Relaxed surfaces of Mo2CH (P-3m1)

Miller indices refer to the conventional cell with roughly a = 3.0 Å, c = 4.8 Å. A slab's termination, or an adsorbate's site, needn't be the most stable one. Unless it was free, the lattice is the bulk crystal's, which may come from another functional.

A (01-11) slab (7 C, 7 H and 14 Mo atoms), relaxed in r2SCAN with the first 12 atoms held:
28
Lattice="3.0206 0 0 -1.5103 5.554 0 0 0 29.7776" pbc="T T F"
H 0 4.625 11.905
Mo 1.51 0.984 12.861
C 0 2.464 13.059
Mo 1.51 3.944 13.257
H 0 0.303 14.213
Mo 0 2.216 15.168
C 1.51 3.696 15.367
Mo 0 5.176 15.565
H 1.51 1.535 16.52
Mo 1.51 3.448 17.476
C 0 4.928 17.674
Mo 0 0.854 17.872
H -0.001 2.365 7.679
C 1.51 5.492 8.296
Mo 0.001 4.077 8.471
Mo 1.509 1.391 8.661
H 1.511 3.339 9.583
Mo 1.51 5.247 10.538
C 1.51 1.195 10.668
Mo -0.001 2.699 10.952
H 0 2.76 18.828
Mo 0 4.647 19.823
C 0.001 0.584 20.042
Mo 1.512 2.106 20.127
Mo 0.001 0.585 22.025
Mo 0.003 3.466 22.2
C 1.512 2.034 22.355
H 1.512 4.537 23.039

A (01-11) slab (14 C, 14 H and 28 Mo atoms), relaxed in r2SCAN with the first 26 atoms held:
56
Lattice="5.7557 0 0 1.5852 5.8295 0 0 0 30.7331" pbc="T T F"
H 5.256 1.701 11.905
H 6.048 4.616 11.905
Mo 1.346 1.199 12.861
Mo 2.139 4.114 12.861
C 3.17 2.268 13.059
C 3.963 5.183 13.059
Mo 4.202 0.422 13.257
Mo 4.995 3.337 13.257
H 1.085 2.835 14.213
H 1.878 5.75 14.213
Mo 2.931 2.333 15.168
Mo 3.724 5.248 15.168
C 3.963 0.487 15.367
C 4.756 3.402 15.367
Mo 5.787 1.557 15.565
Mo 6.58 4.471 15.565
H 1.878 1.055 16.52
H 2.67 3.969 16.52
Mo 3.724 0.553 17.476
Mo 4.516 3.467 17.476
C 5.548 1.622 17.674
C 6.341 4.536 17.674
Mo 1.617 2.691 17.872
Mo 2.41 5.605 17.872
H 3.463 2.189 18.828
H 4.256 5.103 18.828
H 3.968 3.622 7.629
H 3.195 0.694 7.686
C 5.612 0.043 8.336
C 6.436 2.943 8.295
Mo 4.64 1.875 8.478
Mo 5.432 4.778 8.481
Mo 1.644 1.117 8.691
Mo 2.43 4.038 8.696
H 4.526 3.47 9.828
Mo 5.472 0.086 10.57
Mo 6.282 2.98 10.566
C 1.594 1.124 10.678
C 2.357 4.063 10.694
Mo 3.415 2.199 10.931
Mo 4.219 5.116 10.936
Mo 5.303 1.69 19.802
Mo 6.085 4.603 19.797
C 2.191 5.656 20.039
C 1.369 2.765 20.055
Mo 2.436 0.909 20.167
Mo 3.247 3.804 20.163
H 4.192 0.42 20.905
Mo 1.319 2.773 22.042
Mo 2.118 5.681 22.037
Mo 4.079 2.015 22.255
Mo 4.872 4.941 22.252
C 2.283 0.947 22.439
C 3.107 3.846 22.398
H 5.524 3.196 23.047
H 4.751 0.267 23.104
